Relaxed structures from a DFT study of Hf on Ga's site in Ga2O3 (C2/m)

They can include metastable forms and reference structures, such as a clean host or a free molecule. Learned potentials proposed many of the starting structures, and made any amorphous part.

A periodic cell (Ga67HfO102, charge +1), relaxed in HSE06:
170
Lattice="-3.3664 -4.563 -11.2802 -1.3865 -12.168 5.6401 -10.8923 6.084 -5.6401" pbc="T T T"
Ga -13.562 1.52 -15.255
O -13.092 -4.569 -13.486
O -13.109 -1.519 -13.484
O -13.087 1.531 -13.484
Ga -10.2 -3.051 -12.94
Ga -10.2 -0.014 -12.94
O -9.211 -4.572 -12.652
O -9.211 -1.531 -12.649
Ga -13.442 -6.085 -12.329
Ga -13.424 -3.046 -12.331
Ga -13.421 0.008 -12.327
O -11.543 -6.093 -11.643
O -5.409 -4.567 -11.642
O -11.547 -3.041 -11.646
O -11.543 0.001 -11.644
O -13.606 -7.608 -10.918
O -7.455 -6.086 -10.937
O -13.599 -4.567 -10.921
O -7.462 -3.048 -10.919
O -13.598 -1.52 -10.92
Ga -11.723 -10.662 -10.245
Ga -11.718 -7.605 -10.246
Ga -5.566 -6.087 -10.234
Ga -11.721 -4.551 -10.246
Ga -5.571 -3.05 -10.233
Ga -11.714 -1.516 -10.232
Ga -11.718 1.522 -10.225
O -9.791 -7.606 -9.859
O -3.657 -6.086 -9.904
O -9.81 -4.538 -9.927
O -9.8 -1.51 -9.913
O -9.801 1.523 -9.915
Ga -8.823 -9.162 -9.701
Ga -8.823 -6.051 -9.703
Ga -8.809 -3.025 -9.629
Ga -8.813 0.006 -9.616
O -12.051 -12.174 -9.073
O -12.059 -9.135 -9.097
O -5.921 -7.606 -9.061
O -12.061 -6.076 -9.096
O -5.914 -4.57 -9.076
O -12.053 -3.038 -9.075
O -5.916 -1.529 -9.075
O -12.052 0.003 -9.073
O -12.041 3.047 -9.07
O -8.354 -12.204 -7.852
O -8.355 -9.211 -7.907
O -8.357 -6 -7.908
O -8.356 -3.008 -7.852
O -8.347 0.017 -7.846
Ga -5.452 -13.689 -7.299
Ga -5.452 -10.652 -7.302
Ga -11.675 -9.167 -7.32
Ga -5.367 -7.604 -7.311
Ga -11.676 -6.046 -7.319
Ga -5.456 -4.561 -7.302
Ga -11.596 -3.031 -7.3
Ga -5.462 -1.522 -7.3
Ga -11.592 0.006 -7.298
Ga -11.59 3.045 -7.292
O -4.465 -12.169 -7.008
O -10.607 -10.642 -7.018
O -4.443 -9.144 -7.008
O -10.711 -7.606 -7.042
O -4.442 -6.064 -7.008
O -10.612 -4.569 -7.019
O -4.473 -3.042 -7.008
O -10.604 -1.515 -7.01
O -10.601 1.525 -7.009
O -10.599 4.565 -7.014
Ga -8.685 -13.723 -6.688
Ga -8.695 -10.733 -6.678
Hf -8.704 -7.606 -6.738
Ga -8.702 -4.479 -6.679
Ga -2.565 -3.04 -6.68
Ga -8.693 -1.489 -6.686
Ga -8.69 1.529 -6.677
O -6.798 -13.691 -6.002
O -6.81 -10.638 -6.009
O -12.954 -9.131 -5.991
O -6.73 -7.604 -6.01
O -12.958 -6.077 -5.991
O -6.814 -4.574 -6.011
O -6.804 -1.522 -6.002
O -6.8 1.52 -5.998
O -8.852 -12.175 -5.275
O -2.708 -4.56 -5.276
O -8.857 -3.035 -5.276
O -2.716 -1.522 -5.274
O -8.853 0.004 -5.276
O -8.849 3.043 -5.274
O -8.852 -9.146 -5.246
O -8.856 -6.062 -5.247
Ga -6.953 -12.186 -4.587
Ga -6.924 -9.157 -4.556
Ga -13.106 -7.602 -4.584
Ga -6.927 -6.06 -4.56
Ga -6.959 -3.029 -4.593
Ga -6.963 0.003 -4.59
Ga -6.961 3.036 -4.59
O -5.046 -15.213 -4.265
O -5.042 -12.172 -4.269
O -5.027 -9.136 -4.267
O -11.173 -7.6 -4.293
O -5.03 -6.084 -4.268
O -11.191 -4.553 -4.274
O -5.049 -3.047 -4.27
O -11.187 -1.515 -4.269
O -5.051 -0.005 -4.27
O -11.184 1.525 -4.263
Ga -4.056 -13.694 -3.976
Ga -4.041 -10.66 -3.976
Ga -10.216 -9.131 -3.951
Ga -4.042 -7.61 -3.982
Ga -4.047 -4.56 -3.983
Ga -10.205 -3.034 -3.974
Ga -4.064 -1.524 -3.985
Ga -10.197 0.003 -3.977
Ga -10.189 3.043 -3.98
Ga -10.219 -6.068 -3.95
O -7.29 -10.663 -3.428
O -7.281 -7.607 -3.448
O -7.291 -4.55 -3.432
O -7.301 -1.521 -3.437
O -7.301 1.518 -3.431
O -3.592 -13.69 -2.2
O -3.589 -10.657 -2.2
O -9.732 -9.12 -2.195
O -3.594 -7.611 -2.207
O -9.731 -6.08 -2.194
O -3.588 -4.565 -2.212
O -9.737 -3.042 -2.204
O -3.589 -1.529 -2.216
O -3.59 1.505 -2.212
Ga -6.837 -7.604 -1.659
Ga -6.836 -4.558 -1.657
Ga -6.84 -1.524 -1.666
Ga -6.84 -10.65 -1.647
O -5.857 -12.173 -1.368
O -5.85 -9.127 -1.38
O -5.847 -6.082 -1.38
O -11.989 -4.562 -1.371
O -5.848 -3.041 -1.351
Ga -3.927 -6.091 -1.06
Ga -3.923 -3.046 -1.065
Ga -3.926 -0.011 -1.061
Ga -3.952 -12.171 -1.038
Ga -3.935 -9.13 -1.048
Ga -10.077 -7.602 -1.035
Ga -10.078 -4.557 -1.039
O -2.046 -9.126 -0.363
O -8.185 -7.606 -0.367
O -2.044 -6.082 -0.363
O -8.178 -4.559 -0.361
O -2.042 -3.042 -0.356
O -4.09 -4.564 0.343
O -4.105 -10.645 0.364
O -4.098 -7.605 0.359
O -10.241 -6.087 0.364
Ga -2.209 -7.602 1.046
Ga -2.201 -4.564 1.046
Ga -2.218 -10.639 1.053
O -6.436 -9.138 1.366
O -6.443 -6.112 1.352
Ga -5.448 -10.656 1.657
Ga -5.442 -7.625 1.65
O -2.536 -12.166 2.208
O -2.548 -9.121 2.207
O -2.547 -6.08 2.205
Ga -2.084 -12.166 3.985

A periodic cell (Ga67HfO102, charge +1), relaxed in DD-r2SCAN (26.5% exact exchange):
170
Lattice="-3.3153 -4.5262 -11.2031 -1.3831 -12.0698 5.6015 -10.7797 6.0349 -5.6015" pbc="T T T"
Ga -13.402 1.509 -15.15
O -12.936 -4.531 -13.394
O -12.954 -1.505 -13.392
O -12.931 1.521 -13.391
Ga -10.087 -3.026 -12.852
Ga -10.086 -0.013 -12.852
O -9.1 -4.534 -12.568
O -9.1 -1.518 -12.565
Ga -13.292 -6.035 -12.243
Ga -13.274 -3.021 -12.246
Ga -13.271 0.009 -12.242
O -11.41 -6.043 -11.559
O -5.335 -4.529 -11.558
O -11.416 -3.015 -11.563
O -11.412 0.003 -11.56
O -7.367 -6.037 -10.865
O -13.454 -4.529 -10.85
O -13.461 -7.545 -10.846
O -7.375 -3.023 -10.847
O -13.453 -1.506 -10.849
Ga -11.596 -10.576 -10.175
Ga -11.591 -7.543 -10.175
Ga -5.498 -6.036 -10.163
Ga -11.594 -4.512 -10.177
Ga -5.501 -3.024 -10.163
Ga -11.587 -1.502 -10.162
Ga -11.592 1.511 -10.154
O -9.703 -4.498 -9.857
O -9.684 -7.544 -9.785
O -3.608 -6.035 -9.832
O -9.693 -1.497 -9.842
O -9.694 1.511 -9.844
Ga -8.72 -9.089 -9.636
Ga -8.72 -5.999 -9.637
Ga -8.704 -2.999 -9.562
Ga -8.708 0.006 -9.55
O -11.931 -12.075 -9.01
O -11.939 -9.061 -9.035
O -5.858 -7.543 -8.996
O -11.941 -6.026 -9.035
O -5.85 -4.531 -9.012
O -11.932 -3.012 -9.013
O -5.852 -1.516 -9.012
O -11.932 0.004 -9.01
O -11.919 3.023 -9.006
O -8.252 -9.145 -7.856
O -8.254 -5.942 -7.857
O -8.255 -12.106 -7.798
O -8.256 -2.981 -7.797
O -8.246 0.018 -7.792
Ga -5.392 -10.566 -7.251
Ga -11.562 -9.094 -7.271
Ga -5.304 -7.542 -7.259
Ga -11.564 -5.994 -7.27
Ga -5.397 -4.522 -7.252
Ga -11.479 -3.005 -7.25
Ga -5.403 -1.508 -7.25
Ga -5.393 -13.578 -7.249
Ga -11.476 0.007 -7.248
Ga -11.472 3.021 -7.242
O -4.408 -12.07 -6.963
O -10.494 -10.554 -6.973
O -4.386 -9.071 -6.962
O -10.606 -7.543 -6.997
O -4.385 -6.012 -6.962
O -10.499 -4.531 -6.974
O -4.416 -3.015 -6.962
O -10.49 -1.501 -6.965
O -10.487 1.513 -6.963
O -10.485 4.529 -6.968
Hf -8.611 -7.543 -6.699
Ga -8.589 -13.611 -6.641
Ga -8.601 -10.646 -6.632
Ga -8.608 -4.44 -6.632
Ga -2.528 -3.014 -6.632
Ga -8.598 -1.476 -6.639
Ga -8.594 1.517 -6.631
O -6.72 -13.58 -5.956
O -6.731 -10.554 -5.963
O -6.65 -7.542 -5.962
O -6.736 -4.534 -5.965
O -6.727 -1.508 -5.957
O -6.723 1.509 -5.953
O -12.821 -9.056 -5.943
O -12.824 -6.026 -5.944
O -8.762 -12.077 -5.242
O -8.761 -9.077 -5.215
O -8.764 -6.007 -5.216
O -2.677 -4.523 -5.243
O -8.768 -3.008 -5.242
O -2.685 -1.508 -5.24
O -8.764 0.005 -5.243
O -8.759 3.02 -5.242
Ga -6.88 -12.086 -4.556
Ga -12.975 -7.54 -4.553
Ga -6.887 -3.004 -4.562
Ga -6.891 0.004 -4.559
Ga -6.889 3.013 -4.558
Ga -6.853 -9.082 -4.526
Ga -6.856 -6.009 -4.529
O -11.061 -7.538 -4.26
O -4.992 -15.089 -4.232
O -4.988 -12.073 -4.236
O -4.973 -9.062 -4.234
O -4.977 -6.035 -4.235
O -11.08 -4.515 -4.241
O -4.996 -3.022 -4.237
O -11.077 -1.501 -4.236
O -4.999 -0.005 -4.237
O -11.074 1.514 -4.23
Ga -3.992 -7.547 -3.954
Ga -3.998 -4.523 -3.955
Ga -4.014 -1.511 -3.956
Ga -10.081 3.019 -3.952
Ga -4.005 -13.583 -3.947
Ga -3.99 -10.573 -3.948
Ga -10.108 -9.057 -3.924
Ga -10.11 -6.017 -3.923
Ga -10.096 -3.008 -3.945
Ga -10.09 0.004 -3.948
O -7.223 -10.576 -3.403
O -7.215 -7.544 -3.424
O -7.225 -4.512 -3.408
O -7.234 -1.508 -3.412
O -7.235 1.507 -3.407
O -3.545 -13.578 -2.184
O -3.542 -10.57 -2.185
O -9.627 -9.046 -2.18
O -3.547 -7.549 -2.192
O -9.627 -6.03 -2.179
O -3.542 -4.527 -2.196
O -9.632 -3.017 -2.188
O -3.543 -1.516 -2.2
O -3.544 1.494 -2.196
Ga -6.777 -1.511 -1.655
Ga -6.778 -10.563 -1.636
Ga -6.775 -7.542 -1.648
Ga -6.774 -4.521 -1.646
O -5.797 -12.074 -1.361
O -5.791 -9.052 -1.373
O -5.788 -6.032 -1.374
O -11.871 -4.524 -1.364
O -5.788 -3.015 -1.343
Ga -3.886 -6.041 -1.052
Ga -3.882 -3.021 -1.057
Ga -3.885 -0.009 -1.052
Ga -3.913 -12.071 -1.028
Ga -3.894 -9.055 -1.039
Ga -9.978 -7.54 -1.028
Ga -9.979 -4.52 -1.031
O -2.023 -9.051 -0.356
O -8.104 -7.545 -0.361
O -2.022 -6.032 -0.356
O -8.097 -4.521 -0.354
O -2.019 -3.017 -0.349
O -4.054 -4.527 0.337
O -4.07 -10.557 0.359
O -4.063 -7.542 0.354
O -10.147 -6.037 0.357
Ga -2.201 -10.552 1.047
Ga -2.191 -7.54 1.039
Ga -2.185 -4.527 1.04
O -6.388 -6.064 1.344
O -6.38 -9.063 1.36
Ga -5.395 -10.569 1.647
Ga -5.389 -7.564 1.64
O -2.523 -12.067 2.195
O -2.536 -9.046 2.193
O -2.534 -6.031 2.191
Ga -2.076 -12.067 3.959

A periodic cell (Ga67HfO102, charge +1), relaxed in r2SCAN:
170
Lattice="-3.3555 -4.5596 -11.2827 -1.3864 -12.1589 5.6413 -10.8701 6.0794 -5.6413" pbc="T T T"
Ga -13.525 1.52 -15.255
O -13.045 -4.564 -13.488
O -13.062 -1.516 -13.486
O -13.039 1.532 -13.486
Ga -10.181 -3.048 -12.945
Ga -10.181 -0.013 -12.945
O -9.187 -4.567 -12.659
O -9.187 -1.529 -12.656
Ga -13.411 -6.079 -12.331
Ga -13.393 -3.043 -12.334
Ga -13.39 0.009 -12.33
O -11.513 -6.086 -11.638
O -5.391 -4.563 -11.638
O -11.518 -3.037 -11.642
O -11.514 0.003 -11.639
O -13.579 -7.6 -10.925
O -7.438 -6.081 -10.945
O -13.573 -4.562 -10.929
O -7.447 -3.046 -10.926
O -13.572 -1.517 -10.928
Ga -11.699 -10.654 -10.246
Ga -11.693 -7.599 -10.247
Ga -5.553 -6.081 -10.234
Ga -11.697 -4.546 -10.247
Ga -5.557 -3.046 -10.234
Ga -11.689 -1.514 -10.233
Ga -11.694 1.522 -10.225
O -3.648 -6.08 -9.9
O -9.791 -4.532 -9.923
O -9.78 -1.509 -9.909
O -9.781 1.522 -9.912
O -9.772 -7.6 -9.85
Ga -8.8 -9.156 -9.704
Ga -8.8 -6.044 -9.705
Ga -8.784 -3.021 -9.626
Ga -8.789 0.006 -9.614
O -12.043 -12.164 -9.075
O -12.05 -9.127 -9.099
O -5.924 -7.599 -9.061
O -12.052 -6.071 -9.098
O -5.916 -4.565 -9.077
O -12.045 -3.034 -9.077
O -5.918 -1.527 -9.077
O -12.044 0.004 -9.075
O -12.033 3.045 -9.07
O -8.319 -12.193 -7.852
O -8.321 -9.208 -7.912
O -8.323 -5.99 -7.912
O -8.321 -3.005 -7.851
O -8.311 0.017 -7.847
Ga -5.444 -13.678 -7.303
Ga -5.443 -10.643 -7.306
Ga -11.658 -9.16 -7.323
Ga -5.358 -7.597 -7.312
Ga -11.66 -6.039 -7.322
Ga -5.448 -4.556 -7.306
Ga -11.577 -3.028 -7.304
Ga -5.454 -1.519 -7.304
Ga -11.573 0.007 -7.302
Ga -11.569 3.043 -7.296
O -4.452 -12.159 -7.014
O -10.583 -10.632 -7.025
O -4.43 -9.137 -7.013
O -10.69 -7.599 -7.045
O -4.429 -6.057 -7.014
O -10.588 -4.565 -7.025
O -4.459 -3.037 -7.013
O -10.579 -1.513 -7.016
O -10.576 1.524 -7.015
O -10.574 4.563 -7.02
Hf -8.686 -7.599 -6.755
Ga -8.665 -13.71 -6.689
Ga -8.677 -10.722 -6.678
Ga -8.683 -4.477 -6.679
Ga -2.556 -3.037 -6.68
Ga -8.673 -1.488 -6.687
Ga -8.669 1.528 -6.68
O -6.78 -13.681 -5.996
O -6.792 -10.631 -6.004
O -12.926 -9.122 -5.983
O -6.714 -7.598 -6.004
O -12.929 -6.071 -5.983
O -6.796 -4.569 -6.006
O -6.786 -1.52 -5.997
O -6.781 1.52 -5.993
O -8.837 -12.167 -5.28
O -8.837 -9.139 -5.256
O -8.84 -6.057 -5.257
O -2.705 -4.556 -5.283
O -8.842 -3.03 -5.281
O -2.712 -1.52 -5.28
O -8.838 0.005 -5.282
O -8.833 3.042 -5.282
Ga -6.94 -12.174 -4.586
Ga -6.914 -9.146 -4.559
Ga -13.081 -7.596 -4.582
Ga -6.917 -6.056 -4.562
Ga -6.946 -3.027 -4.593
Ga -6.95 0.004 -4.59
Ga -6.947 3.035 -4.59
O -5.036 -15.201 -4.26
O -5.033 -12.162 -4.264
O -5.019 -9.129 -4.263
O -11.153 -7.594 -4.288
O -5.023 -6.079 -4.264
O -11.17 -4.549 -4.27
O -5.04 -3.044 -4.265
O -11.167 -1.513 -4.264
O -5.043 -0.004 -4.265
O -11.164 1.525 -4.258
Ga -4.041 -13.683 -3.973
Ga -4.028 -10.65 -3.974
Ga -10.189 -9.123 -3.951
Ga -4.029 -7.603 -3.98
Ga -4.035 -4.557 -3.981
Ga -10.18 -3.031 -3.971
Ga -4.05 -1.522 -3.983
Ga -10.172 0.004 -3.974
Ga -10.164 3.041 -3.978
Ga -10.191 -6.063 -3.95
O -7.293 -10.653 -3.429
O -7.284 -7.6 -3.448
O -7.294 -4.547 -3.433
O -7.303 -1.519 -3.437
O -7.304 1.518 -3.432
O -3.566 -13.678 -2.199
O -3.563 -10.648 -2.2
O -9.694 -9.113 -2.197
O -3.569 -7.605 -2.207
O -9.694 -6.074 -2.195
O -3.563 -4.561 -2.212
O -9.7 -3.039 -2.203
O -3.565 -1.526 -2.216
O -3.566 1.506 -2.211
Ga -6.832 -10.64 -1.651
Ga -6.829 -7.597 -1.662
Ga -6.828 -4.554 -1.661
Ga -6.831 -1.522 -1.669
O -5.843 -12.162 -1.373
O -5.837 -9.119 -1.384
O -5.834 -6.076 -1.385
O -11.964 -4.557 -1.376
O -5.835 -3.038 -1.353
Ga -3.917 -6.085 -1.061
Ga -3.913 -3.043 -1.067
Ga -3.917 -0.009 -1.061
Ga -3.944 -12.16 -1.037
Ga -3.926 -9.122 -1.048
Ga -10.056 -7.596 -1.038
Ga -10.057 -4.554 -1.04
O -2.039 -9.118 -0.356
O -8.167 -7.6 -0.361
O -2.037 -6.077 -0.357
O -8.159 -4.555 -0.354
O -2.034 -3.039 -0.349
O -4.085 -4.56 0.337
O -4.101 -10.636 0.359
O -4.094 -7.597 0.354
O -10.225 -6.081 0.358
Ga -2.206 -7.596 1.047
Ga -2.199 -4.56 1.048
Ga -2.216 -10.63 1.056
O -6.427 -9.13 1.373
O -6.435 -6.108 1.357
Ga -5.435 -10.647 1.661
Ga -5.427 -7.619 1.655
O -2.55 -12.156 2.21
O -2.562 -9.113 2.208
O -2.56 -6.075 2.206
Ga -2.086 -12.156 3.984
